Relaxed structures from a DFT study of O on N's site at the threading mixed (a+c) dislocation in AlN (P63mc)

They can include metastable forms and reference structures, such as a clean host or a free molecule. Learned potentials proposed many of the starting structures, and made any amorphous part.

The defect in the dipole's cell (Al336N335O, charge +1), relaxed in r2SCAN:
672
Lattice="18.421 -18.8895 1.8583 18.7425 18.8895 -2.6399 0 0 9.9566" pbc="T T T"
N 22.889 11.657 -1.553
N 16.7 11.749 -1.485
Al 27.498 7.25 -1.388
N 19.824 11.702 -1.437
N 15.272 14.521 -1.393
Al 25.94 9.858 -1.266
N 18.447 14.426 -1.265
N 21.542 14.379 -1.292
Al 13.501 9.938 -1.151
Al 24.444 7.209 -1.076
Al 26.093 4.581 -1.036
Al 15.115 7.202 -1.001
Al 16.655 9.922 -0.95
Al 22.877 9.873 -1.003
Al 24.457 12.522 -1.024
Al 15.133 12.659 -0.954
N 20.368 17.1 -0.989
N 17.281 17.163 -0.988
Al 18.264 7.215 -0.888
Al 21.374 7.203 -0.912
Al 19.787 9.897 -0.899
Al 27.903 2.04 -0.787
Al 16.84 4.515 -0.798
Al 19.966 4.52 -0.769
Al 23.05 4.521 -0.84
Al 18.294 12.604 -0.808
Al 21.401 12.571 -0.833
Al 34.461 0.99 -0.673
Al 31.387 1.24 -0.681
Al 24.848 1.853 -0.668
Al 18.684 1.82 -0.576
Al 21.771 1.821 -0.598
Al 16.939 15.341 -0.622
Al 20.055 15.285 -0.591
Al 29.554 -0.488 -0.52
Al 23.589 -0.878 -0.374
Al 26.653 -0.799 -0.382
N 31.884 4.68 -0.273
Al 18.889 18.012 -0.289
Al 25.461 -3.566 -0.099
Al 9.433 0.452 -0.075
Al 33.422 3.702 -0.078
N 30.397 -4.281 -0.013
Al 6.539 0.775 0.049
N 7.09 4.413 -0.015
Al 28.652 -3.474 0.128
Al 3.478 0.865 0.054
Al 27.193 -6.251 0.196
Al 13.179 -3.678 0.237
N 8.838 7.1 0.306
Al 5.424 3.535 0.385
N 29.033 4.631 0.377
N 10.373 4.269 0.481
N 27.462 7.241 0.494
N 10.411 9.918 0.464
Al 30.36 -6.135 0.553
N 8.712 -4.664 0.632
Al 8.616 3.431 0.6
N 25.906 9.876 0.62
Al 11.768 -6.364 0.714
Al 7.196 6.205 0.703
N 11.968 7.115 0.656
N 7.17 -7.276 0.791
Al 30.598 3.853 0.807
N 26.082 4.553 0.847
N 24.428 7.207 0.811
N 13.523 9.945 0.766
N 32.621 -1.577 0.917
Al 29.04 6.401 0.933
N 15.13 7.192 0.912
N 22.855 9.886 0.889
N 24.41 12.557 0.864
Al 10.258 -9.007 0.987
Al 10.268 -3.871 1
N 13.682 4.409 0.965
Al 10.364 6.121 1.045
N 18.275 7.208 1.016
N 21.374 7.2 0.984
N 16.665 9.926 0.957
N 19.781 9.906 1
N 15.153 12.675 0.956
Al 32.204 -3.416 1.095
N 27.937 1.957 1.098
N 16.861 4.494 1.11
N 19.984 4.505 1.132
N 23.06 4.506 1.053
Al 27.48 9.006 1.054
N 18.282 12.624 1.094
N 21.369 12.596 1.064
Al 8.741 -6.41 1.204
N 5.811 -4.576 1.16
N 34.465 1.046 1.237
N 31.388 1.413 1.204
N 24.875 1.823 1.229
Al 11.941 8.968 1.199
N 29.555 -0.549 1.338
N 12.501 1.608 1.33
N 15.61 1.761 1.316
N 18.708 1.801 1.327
N 21.797 1.802 1.302
Al 25.995 6.345 1.321
N 20.005 15.32 1.31
N 16.899 15.364 1.282
Al 27.649 3.749 1.422
Al 13.56 6.255 1.419
Al 24.413 8.984 1.374
Al 13.522 11.777 1.358
N 7.783 -1.969 1.494
N 20.533 -0.907 1.538
N 23.616 -0.9 1.525
N 26.675 -0.839 1.512
Al 12.165 3.436 1.543
Al 22.936 6.306 1.547
Al 15.08 9.019 1.457
Al 22.908 11.652 1.536
N 4.709 -1.837 1.596
N 11.314 -1.334 1.632
N 14.354 -0.996 1.637
N 17.445 -0.918 1.573
Al 34.259 -0.787 1.597
Al 24.628 3.634 1.646
Al 16.72 6.313 1.596
Al 19.845 6.312 1.634
Al 18.224 9.012 1.577
Al 21.335 8.99 1.551
Al 16.693 11.724 1.583
Al 19.825 11.688 1.641
N 18.838 18.05 1.609
N 22.315 -14.389 1.71
N 19.197 -14.339 1.725
Al 7.374 -3.75 1.724
N 22.356 -3.618 1.742
Al 31.313 -0.494 1.747
Al 15.327 3.581 1.719
Al 15.266 14.451 1.671
N 19.254 -3.612 1.761
N 25.49 -3.593 1.809
N 9.407 0.484 1.788
Al 18.458 3.614 1.777
Al 21.558 3.612 1.755
N 33.389 3.79 1.787
Al 18.433 14.394 1.808
Al 21.532 14.356 1.79
Al 18.816 -17.979 1.933
N 16.146 -14.266 1.89
N 20.933 -11.685 1.875
N 24.08 -11.736 1.934
N 22.555 -9.018 1.941
N 20.948 -6.314 1.883
N 24.074 -6.321 1.924
N 16.18 -3.632 1.869
N 6.547 0.816 1.939
Al 23.374 0.918 1.943
Al 26.466 0.995 1.877
Al 29.529 1.341 1.892
N 17.839 -11.64 1.979
N 19.437 -8.987 1.965
N 17.851 -6.303 1.969
Al 4.381 -3.647 1.971
N 28.672 -3.48 2.023
Al 14.129 0.833 2.012
N 3.494 0.895 1.953
Al 17.201 0.898 1.994
Al 20.286 0.907 1.979
Al 33.025 2.015 2.033
N 16.351 -8.972 2.14
N 25.699 -9.027 2.063
N 27.223 -6.263 2.105
N 13.154 -3.758 2.105
Al 17.271 17.122 2.091
Al 20.348 17.071 2.087
Al 20.725 -15.299 2.21
N 14.784 -6.337 2.192
Al 19.023 -1.8 2.214
Al 22.108 -1.8 2.191
Al 25.197 -1.766 2.203
Al 28.284 -1.643 2.201
Al 11.168 0.522 2.175
Al 17.66 -15.257 2.294
N 14.777 -11.599 2.263
Al 15.95 -1.822 2.287
Al 9.477 -1.483 2.331
Al 6.331 -1.02 2.273
Al 3.228 -0.927 2.325
N 5.445 3.57 2.293
Al 22.474 -12.618 2.426
Al 20.822 -4.505 2.384
Al 23.942 -4.499 2.409
Al 12.898 -1.967 2.397
Al 19.377 -12.578 2.454
Al 20.988 -9.9 2.517
N 13.274 -8.968 2.461
Al 19.412 -7.194 2.532
Al 22.513 -7.211 2.502
N 30.409 -6.132 2.477
Al 17.747 -4.501 2.46
N 8.629 3.434 2.49
Al 17.908 -9.871 2.627
Al 24.109 -9.931 2.561
Al 25.651 -7.199 2.608
N 11.718 -6.342 2.593
Al 27.117 -4.421 2.558
Al 8.183 1.591 2.646
N 30.456 3.684 2.577
N 7.224 6.225 2.612
Al 16.326 -12.527 2.653
N 11.739 -11.594 2.695
Al 16.351 -7.193 2.701
Al 14.722 -4.546 2.659
Al 5.098 1.74 2.651
Al 2.012 1.801 2.652
Al 27.249 -9.949 2.755
N 10.142 -3.663 2.772
N 28.979 6.333 2.815
Al 14.849 -9.842 2.893
N 10.211 -8.996 2.869
Al 28.801 -7.125 2.868
Al 31.981 4.628 2.866
N 27.434 8.97 2.938
Al 13.301 -7.2 3.019
N 32.161 -3.424 2.974
Al 7.096 4.373 3.047
N 10.42 6.124 2.967
Al 13.31 -12.471 3.069
N 8.688 -6.364 3.083
Al 11.703 -4.551 3.106
Al 30.429 -4.308 3.074
N 11.976 8.959 3.116
N 25.941 6.308 3.207
Al 11.796 -9.845 3.283
N 27.552 3.674 3.292
N 13.587 6.242 3.33
N 24.376 8.965 3.263
N 13.546 11.787 3.275
N 12.144 3.449 3.435
N 22.898 6.281 3.442
Al 8.809 7.085 3.367
N 15.097 9.018 3.368
N 21.316 8.984 3.447
N 22.89 11.657 3.426
Al 10.264 -7.244 3.456
N 34.215 -0.757 3.483
N 24.564 3.591 3.539
Al 29.136 4.591 3.528
N 16.716 6.3 3.502
N 19.822 6.295 3.534
N 18.223 9.011 3.481
Al 10.383 9.905 3.526
N 16.707 11.739 3.493
N 19.826 11.701 3.541
N 7.275 -3.667 3.59
N 31.311 -0.477 3.614
N 15.305 3.561 3.625
Al 10.422 4.295 3.567
Al 27.502 7.226 3.59
N 15.3 14.484 3.584
Al 8.83 -4.625 3.748
N 18.425 3.589 3.681
N 21.512 3.58 3.654
Al 11.951 7.121 3.716
Al 25.943 9.852 3.713
N 18.45 14.427 3.714
N 21.543 14.379 3.686
N 18.828 -17.945 3.835
N 23.324 0.877 3.844
N 26.411 0.944 3.779
N 29.462 1.268 3.755
Al 13.501 9.934 3.827
Al 7.219 -7.26 3.889
N 4.314 -3.602 3.863
Al 32.624 -1.644 3.938
N 14.102 0.799 3.907
N 17.166 0.865 3.893
N 20.243 0.873 3.879
N 33.008 2.064 3.906
Al 26.076 4.579 3.946
Al 24.442 7.208 3.903
Al 13.659 4.45 4.026
Al 15.115 7.2 3.977
Al 16.658 9.916 4.029
Al 22.877 9.873 3.975
Al 24.459 12.52 3.954
Al 15.142 12.64 4.029
N 20.364 17.101 3.99
N 17.268 17.165 3.996
N 20.739 -15.271 4.112
N 18.984 -1.834 4.113
N 22.072 -1.834 4.092
N 25.17 -1.806 4.105
N 28.261 -1.7 4.1
N 11.149 0.553 4.051
Al 23.043 4.521 4.139
Al 18.264 7.213 4.09
Al 21.372 7.203 4.066
Al 19.787 9.897 4.079
Al 21.402 12.571 4.146
N 17.66 -15.225 4.189
N 15.909 -1.861 4.183
N 9.42 -1.381 4.233
N 6.271 -0.967 4.176
N 3.17 -0.882 4.225
Al 31.321 1.354 4.24
Al 27.864 2.017 4.21
Al 16.839 4.514 4.18
Al 19.963 4.519 4.21
Al 18.296 12.602 4.169
N 22.486 -12.595 4.328
Al 5.826 -4.599 4.257
N 20.794 -4.527 4.285
N 23.93 -4.52 4.317
N 12.878 -2.022 4.276
Al 34.455 0.989 4.32
Al 24.836 1.85 4.308
N 19.373 -12.559 4.35
N 20.982 -9.893 4.417
N 19.387 -7.204 4.428
N 22.505 -7.217 4.406
N 17.705 -4.53 4.353
Al 29.592 -0.508 4.407
Al 12.501 1.673 4.4
Al 15.592 1.792 4.39
Al 18.683 1.82 4.402
Al 21.767 1.82 4.38
Al 16.938 15.335 4.356
Al 20.056 15.285 4.388
N 16.306 -12.506 4.537
N 17.885 -9.866 4.518
N 24.12 -9.925 4.468
N 25.664 -7.209 4.521
N 14.66 -4.583 4.543
N 27.124 -4.452 4.475
N 8.13 1.654 4.537
Al 17.35 -17.034 4.566
N 16.307 -7.209 4.589
Al 7.732 -2.043 4.593
Al 17.426 -0.894 4.65
Al 20.509 -0.889 4.615
Al 23.59 -0.88 4.602
Al 26.66 -0.806 4.588
N 1.962 1.841 4.553
N 5.053 1.786 4.551
N 27.278 -9.956 4.672
Al 4.682 -1.87 4.673
Al 11.285 -1.213 4.727
Al 14.339 -0.953 4.713
N 31.886 4.7 4.724
Al 18.881 18.01 4.69
Al 19.243 -14.369 4.808
Al 22.341 -14.418 4.784
N 14.808 -9.853 4.778
N 28.837 -7.137 4.787
Al 19.238 -3.594 4.84
Al 22.332 -3.601 4.816
N 13.262 -12.496 4.942
N 13.242 -7.232 4.903
Al 25.46 -3.57 4.879
Al 9.433 0.452 4.904
Al 33.424 3.728 4.895
Al 16.216 -14.301 4.983
Al 20.95 -11.697 4.954
Al 24.077 -11.749 5.002
Al 19.448 -8.984 5.047
Al 22.549 -9.016 5.015
Al 20.939 -6.302 4.961
Al 24.053 -6.308 4.997
N 11.619 -4.633 4.975
N 30.408 -4.286 4.975
Al 16.177 -3.605 4.954
Al 6.539 0.775 5.027
Al 3.478 0.864 5.032
N 7.09 4.413 4.963
Al 17.878 -11.651 5.066
Al 25.678 -9.03 5.131
Al 17.855 -6.289 5.052
Al 28.647 -3.473 5.095
N 11.746 -9.88 5.164
Al 16.378 -8.968 5.229
Al 27.192 -6.254 5.174
Al 13.178 -3.681 5.216
N 10.206 -7.28 5.336
Al 14.803 -6.315 5.287
N 8.838 7.1 5.285
Al 14.836 -11.615 5.358
Al 5.425 3.535 5.364
N 29.073 4.563 5.407
N 10.411 9.917 5.443
Al 30.359 -6.148 5.531
N 10.373 4.269 5.459
N 27.468 7.223 5.469
Al 13.316 -8.978 5.556
N 8.712 -4.669 5.609
Al 8.616 3.431 5.579
N 11.968 7.115 5.634
N 25.908 9.87 5.598
Al 11.768 -6.37 5.693
Al 7.196 6.205 5.681
N 13.523 9.945 5.744
Al 11.797 -11.621 5.797
N 7.172 -7.281 5.77
N 32.614 -1.634 5.838
Al 30.656 3.719 5.784
N 26.075 4.549 5.828
N 24.43 7.204 5.791
N 24.411 12.555 5.841
N 13.682 4.41 5.944
Al 29.051 6.367 5.89
N 15.13 7.192 5.89
N 16.664 9.928 5.937
N 22.856 9.886 5.867
N 15.146 12.679 5.94
Al 10.26 -9.019 5.967
Al 10.268 -3.877 5.977
Al 32.199 -3.492 5.996
N 23.056 4.506 6.033
Al 10.364 6.121 6.023
N 18.274 7.209 5.994
N 21.374 7.2 5.962
Al 27.483 8.995 6.027
N 19.781 9.906 5.979
N 21.369 12.596 6.042
N 5.811 -4.578 6.138
N 27.924 1.922 6.101
N 31.197 1.861 6.073
N 16.861 4.495 6.088
N 19.983 4.506 6.11
N 18.28 12.624 6.072
Al 8.742 -6.416 6.183
N 34.407 1.044 6.23
N 24.868 1.822 6.208
Al 11.941 8.968 6.178
N 29.59 -0.582 6.296
N 12.5 1.609 6.308
N 15.609 1.762 6.294
N 18.707 1.801 6.305
N 21.794 1.802 6.281
Al 25.998 6.341 6.3
Al 13.518 11.776 6.338
N 20.002 15.32 6.289
N 16.89 15.363 6.261
Al 27.637 3.726 6.376
Al 13.56 6.255 6.397
Al 15.08 9.019 6.436
Al 24.414 8.983 6.352
N 17.299 -16.997 6.467
N 7.783 -1.97 6.472
N 20.533 -0.907 6.516
N 23.615 -0.9 6.503
N 26.674 -0.841 6.486
Al 12.165 3.436 6.521
Al 22.936 6.306 6.525
Al 21.335 8.99 6.529
Al 22.908 11.652 6.514
N 4.708 -1.837 6.574
N 11.315 -1.333 6.61
N 14.354 -0.996 6.615
N 17.445 -0.918 6.551
Al 34.226 -0.8 6.566
Al 24.622 3.633 6.624
Al 16.719 6.313 6.575
Al 19.845 6.312 6.612
Al 18.224 9.014 6.556
Al 16.69 11.728 6.564
Al 19.824 11.688 6.62
Al 15.244 14.464 6.644
N 18.838 18.051 6.587
N 22.316 -14.389 6.688
N 19.201 -14.338 6.705
Al 7.375 -3.752 6.702
N 19.254 -3.612 6.739
N 22.356 -3.618 6.721
Al 15.326 3.581 6.697
Al 21.555 3.612 6.734
N 16.18 -3.632 6.848
N 25.49 -3.594 6.788
Al 31.242 -0.936 6.833
N 9.406 0.483 6.767
Al 29.531 1.244 6.816
Al 18.457 3.614 6.755
N 33.376 3.82 6.781
Al 18.428 14.393 6.786
Al 21.531 14.355 6.769
Al 18.816 -17.981 6.913
N 16.156 -14.259 6.869
N 20.934 -11.685 6.854
N 24.081 -11.736 6.912
N 19.438 -8.986 6.943
N 22.555 -9.018 6.919
N 17.851 -6.302 6.946
N 20.948 -6.314 6.862
N 24.074 -6.321 6.902
Al 4.382 -3.647 6.95
N 6.545 0.815 6.917
N 3.489 0.895 6.931
Al 23.369 0.917 6.922
Al 26.451 0.988 6.861
N 17.841 -11.637 6.957
N 25.7 -9.027 7.042
N 28.671 -3.475 6.994
Al 14.128 0.833 6.99
Al 17.2 0.899 6.972
Al 20.285 0.907 6.957
Al 32.955 2.045 6.975
N 16.352 -8.969 7.117
N 27.223 -6.263 7.084
N 13.153 -3.757 7.083
Al 17.276 17.119 7.066
Al 20.348 17.071 7.065
Al 20.726 -15.299 7.188
N 14.779 -11.592 7.24
N 14.783 -6.336 7.17
Al 19.023 -1.8 7.192
Al 22.107 -1.801 7.168
Al 25.192 -1.768 7.18
Al 28.256 -1.652 7.178
Al 11.167 0.522 7.154
Al 17.662 -15.257 7.269
Al 15.95 -1.821 7.265
Al 9.479 -1.487 7.309
Al 6.331 -1.021 7.251
Al 3.225 -0.927 7.303
N 5.444 3.57 7.271
Al 19.377 -12.578 7.432
Al 22.475 -12.618 7.404
N 13.271 -8.967 7.439
Al 17.747 -4.5 7.438
Al 20.822 -4.505 7.363
Al 23.941 -4.5 7.387
Al 12.898 -1.967 7.374
Al 20.988 -9.9 7.495
Al 24.109 -9.931 7.539
Al 19.412 -7.194 7.51
Al 22.512 -7.211 7.48
N 30.406 -6.137 7.452
Al 27.116 -4.422 7.536
N 8.629 3.434 7.468
Al 16.327 -12.521 7.628
Al 17.908 -9.869 7.604
Al 25.651 -7.199 7.587
N 11.716 -6.341 7.572
Al 14.721 -4.545 7.637
Al 8.182 1.591 7.624
Al 5.096 1.74 7.629
Al 2.006 1.8 7.629
O 30.492 3.982 7.556
N 7.225 6.225 7.59
N 11.734 -11.595 7.673
Al 27.249 -9.95 7.734
Al 16.352 -7.191 7.678
N 10.14 -3.662 7.747
N 10.209 -8.997 7.846
Al 28.799 -7.127 7.849
Al 32.057 4.729 7.843
N 28.981 6.385 7.774
Al 14.85 -9.837 7.868
N 32.132 -3.409 7.898
N 10.421 6.124 7.946
N 27.431 8.984 7.913
Al 13.309 -12.467 8.034
Al 13.299 -7.199 7.997
Al 30.422 -4.313 8.049
Al 7.095 4.373 8.025
N 8.687 -6.364 8.061
Al 11.702 -4.55 8.084
N 11.976 8.961 8.094
N 27.587 3.689 8.242
N 25.95 6.312 8.188
N 24.377 8.966 8.241
Al 11.793 -9.846 8.259
N 13.588 6.243 8.308
Al 8.809 7.085 8.345
N 15.096 9.02 8.347
N 13.543 11.791 8.255
Al 10.263 -7.245 8.434
N 12.145 3.449 8.413
N 22.901 6.281 8.42
N 21.315 8.984 8.425
N 34.21 -0.764 8.459
N 24.579 3.594 8.517
Al 10.422 4.295 8.546
Al 29.097 4.688 8.487
N 16.716 6.301 8.48
N 19.823 6.296 8.512
N 18.221 9.014 8.459
Al 10.383 9.908 8.505
N 7.275 -3.667 8.568
N 31.295 -0.552 8.604
N 15.306 3.562 8.604
N 21.517 3.581 8.633
Al 8.83 -4.625 8.727
N 29.549 1.329 8.715
N 18.427 3.59 8.659
Al 11.951 7.122 8.694
N 18.812 -17.946 8.815
N 4.314 -3.603 8.842
N 23.334 0.881 8.823
N 26.438 0.957 8.76
Al 7.22 -7.263 8.866
N 14.102 0.8 8.885
N 17.167 0.866 8.871
N 20.247 0.874 8.858
N 32.981 2.049 8.857
Al 32.665 -1.651 8.998
N 11.149 0.554 9.03
Al 13.659 4.451 9.004
N 20.736 -15.272 9.091
N 18.984 -1.832 9.091
N 22.073 -1.832 9.07
N 25.169 -1.8 9.082
N 28.25 -1.681 9.064
N 17.653 -15.227 9.165
Al 5.826 -4.6 9.235
N 15.91 -1.859 9.161
N 9.421 -1.382 9.211
N 6.272 -0.968 9.154
N 3.17 -0.882 9.203
N 19.374 -12.56 9.328
N 22.486 -12.595 9.307
N 17.706 -4.527 9.331
N 20.795 -4.526 9.263
N 23.931 -4.518 9.295
N 12.879 -2.02 9.253
N 20.983 -9.893 9.395
N 24.12 -9.924 9.447
N 19.388 -7.202 9.406
N 22.506 -7.217 9.384
Al 12.501 1.674 9.378
Al 15.592 1.792 9.369
Al 17.329 -17.034 9.541
N 16.309 -12.499 9.516
N 17.887 -9.863 9.496
N 25.665 -7.207 9.5
N 14.661 -4.579 9.521
N 27.126 -4.445 9.453
N 8.13 1.654 9.515
N 1.962 1.841 9.529
N 5.053 1.786 9.528
N 16.31 -7.202 9.567
Al 7.732 -2.044 9.571
Al 17.427 -0.893 9.628
Al 20.509 -0.888 9.594
N 27.278 -9.955 9.651
Al 4.682 -1.871 9.651
Al 11.286 -1.212 9.705
Al 14.34 -0.952 9.691
Al 19.241 -14.371 9.786
Al 22.339 -14.418 9.762
N 14.814 -9.833 9.754
N 28.837 -7.135 9.767
Al 19.239 -3.592 9.818
Al 22.333 -3.599 9.795
N 13.272 -12.438 9.915
Al 20.951 -11.697 9.932
N 13.244 -7.222 9.88
Al 20.94 -6.301 9.94
Al 16.179 -3.603 9.932
Al 16.224 -14.293 9.963
Al 24.077 -11.749 9.981
Al 17.882 -11.648 10.044
Al 19.45 -8.982 10.025
Al 22.55 -9.016 9.993
Al 17.858 -6.286 10.03
Al 24.054 -6.307 9.975
N 11.618 -4.627 9.953
N 11.748 -9.855 10.141
Al 25.679 -9.029 10.109
Al 16.385 -8.958 10.208
Al 14.852 -11.587 10.334
N 10.204 -7.271 10.314
Al 14.806 -6.31 10.264
Al 13.32 -8.964 10.534
Al 11.8 -11.585 10.772
N 17.298 -16.995 11.436
